Relaxed surfaces of Pt5HfAl (P4/mmm)

Miller indices refer to the conventional cell with roughly a = 4.0 Å, c = 7.1 Å. A slab's termination, or an adsorbate's site, needn't be the most stable one. Unless it was free, the lattice is the bulk crystal's, which may come from another functional.

A (001) slab (4 Al, 4 Hf and 20 Pt atoms), relaxed in r2SCAN:
28
Lattice="5.6506 0 0 0 5.6506 0 0 0 29.1461" pbc="T T F"
Al 0 0 7.855
Pt 1.477 1.477 9.061
Pt 4.174 1.477 9.061
Pt 1.477 4.174 9.061
Pt 4.174 4.174 9.061
Pt 0 0 10.969
Hf 2.825 0 11.051
Hf 0 2.825 11.051
Pt 2.825 2.825 11.084
Pt 1.403 1.403 13.043
Pt 4.248 1.403 13.043
Pt 1.403 4.248 13.043
Pt 4.248 4.248 13.043
Al 2.825 2.825 14.547
Al 0 0 14.599
Pt 1.423 1.423 16.103
Pt 4.228 1.423 16.103
Pt 1.423 4.228 16.103
Pt 4.228 4.228 16.103
Pt 0 0 18.062
Hf 2.825 0 18.095
Hf 0 2.825 18.095
Pt 2.825 2.825 18.177
Pt 1.348 1.348 20.085
Pt 4.302 1.348 20.085
Pt 1.348 4.302 20.085
Pt 4.302 4.302 20.085
Al 2.825 2.825 21.291

A (001) slab (2 Al, 2 Hf and 10 Pt atoms), relaxed in r2SCAN with the first 7 atoms held:
14
Lattice="3.9956 0 0 0 3.9956 0 0 0 27.6153" pbc="T T F"
Pt 0 0 11.037
Hf 1.998 1.998 11.037
Pt 1.998 0 13.042
Pt 0 1.998 13.042
Al 0 0 14.573
Pt 1.998 0 16.104
Pt 0 1.998 16.104
Al 0 0 7.649
Pt 1.998 0 9.013
Pt 0 1.998 9.013
Pt 0 0 18.142
Hf 1.998 1.998 18.104
Pt 1.998 0 20.014
Pt 0 1.998 20.014

A (112) slab (5 Al, 5 Hf and 25 Pt atoms), relaxed in r2SCAN:
35
Lattice="5.6506 0 0 0 9.0531 0 0 0 24.1259" pbc="T T F"
Pt 1.365 3.134 7.525
Pt 4.286 3.134 7.525
Pt 0 5.494 7.561
Al 2.825 0.97 7.651
Hf 2.825 5.545 7.789
Pt 1.397 7.918 7.831
Pt 4.254 7.918 7.831
Pt 1.409 1.279 9.693
Pt 4.242 1.279 9.693
Pt 2.825 3.713 9.842
Hf 0 3.758 9.809
Al 0 8.277 9.858
Pt 1.408 6.183 10.044
Pt 4.243 6.183 10.044
Pt 1.411 8.618 11.919
Pt 4.24 8.618 11.919
Pt 0 1.999 12.063
Hf 2.825 1.999 12.063
Al 2.825 6.526 12.063
Pt 1.411 4.434 12.207
Pt 4.24 4.434 12.207
Pt 1.408 6.868 14.082
Pt 4.243 6.868 14.082
Hf 0 0.24 14.317
Pt 2.825 0.286 14.284
Al 0 4.774 14.268
Pt 1.409 2.72 14.433
Pt 4.242 2.72 14.433
Pt 1.397 5.134 16.295
Pt 4.254 5.134 16.295
Hf 2.825 7.506 16.337
Al 2.825 3.028 16.475
Pt 1.365 0.865 16.601
Pt 4.286 0.865 16.601
Pt 0 7.558 16.565

A (113) slab (12 Al, 12 Hf and 60 Pt atoms), relaxed in r2SCAN:
84
Lattice="5.6506 0 0 0 22.0789 0 0 0 25.8612" pbc="T T F"
Al 0 2.637 7.717
Pt 1.493 4.564 7.765
Pt 4.158 4.564 7.765
Pt 1.408 15.506 7.892
Pt 4.243 15.506 7.892
Pt 2.825 6.828 8.324
Pt 0 17.749 8.334
Hf 0 6.785 8.556
Hf 2.825 17.774 8.622
Pt 1.424 9.089 9.08
Pt 4.226 9.089 9.08
Pt 1.389 20.037 9.074
Pt 4.262 20.037 9.074
Al 2.825 0.007 9.232
Al 0 11.155 9.286
Pt 1.448 2.093 9.552
Pt 4.202 2.093 9.552
Pt 1.452 13.216 9.581
Pt 4.199 13.216 9.581
Hf 2.825 4.545 10.144
Pt 0 4.477 10.16
Pt 2.825 15.525 10.236
Hf 0 15.592 10.201
Pt 1.421 6.874 10.871
Pt 4.23 6.874 10.871
Pt 1.401 17.921 10.94
Pt 4.25 17.921 10.94
Al 2.825 8.97 11.118
Al 0 20.022 11.153
Pt 1.419 11.034 11.368
Pt 4.232 11.034 11.368
Pt 1.419 22.065 11.37
Pt 4.232 22.065 11.37
Hf 0 2.338 12.023
Pt 2.825 2.357 12.018
Pt 0 13.377 12.005
Hf 2.825 13.376 12.037
Pt 1.41 4.702 12.627
Pt 4.241 4.702 12.627
Pt 1.412 15.742 12.675
Pt 4.238 15.742 12.675
Al 0 6.801 12.898
Al 2.825 17.834 12.964
Pt 1.413 8.893 13.186
Pt 4.238 8.893 13.186
Pt 1.416 19.933 13.234
Pt 4.235 19.933 13.234
Pt 0 0.199 13.844
Hf 2.825 0.218 13.838
Hf 0 11.258 13.824
Pt 2.825 11.258 13.856
Pt 1.406 2.57 14.492
Pt 4.244 2.57 14.492
Pt 1.407 13.601 14.493
Pt 4.244 13.601 14.493
Al 2.825 4.613 14.708
Al 0 15.664 14.743
Pt 1.425 6.714 14.921
Pt 4.226 6.714 14.921
Pt 1.405 17.761 14.99
Pt 4.246 17.761 14.99
Pt 0 9.109 15.625
Hf 2.825 9.042 15.66
Hf 0 20.09 15.717
Pt 2.825 20.158 15.701
Pt 1.377 0.463 16.309
Pt 4.274 0.463 16.309
Pt 1.374 11.419 16.281
Pt 4.277 11.419 16.281
Al 0 2.549 16.629
Al 2.825 13.479 16.576
Pt 1.436 4.597 16.787
Pt 4.214 4.597 16.787
Pt 1.401 15.546 16.781
Pt 4.25 15.546 16.781
Hf 0 6.861 17.239
Hf 2.825 17.85 17.305
Pt 2.825 6.886 17.527
Pt 0 17.807 17.537
Pt 1.418 9.129 17.969
Pt 4.233 9.129 17.969
Pt 1.333 20.071 18.096
Pt 4.318 20.071 18.096
Al 2.825 21.998 18.144

A (111) slab (8 Al, 8 Hf and 40 Pt atoms), relaxed in r2SCAN:
56
Lattice="5.6506 0 0 0 15.2329 0 0 0 25.4949" pbc="T T F"
Al 0 2.969 8.003
Pt 1.46 1.051 8.102
Pt 4.19 1.051 8.102
Pt 1.453 9.019 8.496
Pt 4.198 9.019 8.496
Pt 2.825 13.974 8.727
Pt 0 6.693 8.826
Hf 0 14.078 8.867
Hf 2.825 6.763 9.014
Pt 1.428 4.386 9.344
Pt 4.222 4.386 9.344
Pt 1.477 11.724 9.335
Pt 4.174 11.724 9.335
Al 2.825 2.281 9.874
Al 0 9.924 10.28
Pt 1.427 0.263 10.761
Pt 4.224 0.263 10.761
Pt 1.411 7.957 11.045
Pt 4.24 7.957 11.045
Hf 2.825 13.082 11.336
Hf 0 5.571 11.415
Pt 0 13.05 11.354
Pt 2.825 5.556 11.505
Pt 1.434 3.124 11.887
Pt 4.217 3.124 11.887
Pt 1.418 10.756 12.147
Pt 4.233 10.756 12.147
Al 0 1.189 12.574
Al 2.825 8.804 12.921
Pt 1.408 14.47 13.348
Pt 4.243 14.47 13.348
Pt 1.391 6.869 13.608
Pt 4.259 6.869 13.608
Pt 0 4.436 13.99
Hf 2.825 4.422 14.08
Pt 2.825 12.175 14.141
Hf 0 12.143 14.159
Pt 1.415 2.036 14.45
Pt 4.236 2.036 14.45
Pt 1.398 9.73 14.734
Pt 4.252 9.73 14.734
Al 2.825 0.069 15.214
Al 0 7.712 15.621
Pt 1.397 5.607 16.151
Pt 4.253 5.607 16.151
Pt 1.348 13.502 16.16
Pt 4.302 13.502 16.16
Hf 0 3.23 16.481
Hf 2.825 11.148 16.628
Pt 2.825 3.3 16.669
Pt 0 11.252 16.768
Pt 1.372 0.974 16.999
Pt 4.278 0.974 16.999
Pt 1.365 8.942 17.393
Pt 4.286 8.942 17.393
Al 2.825 7.024 17.492
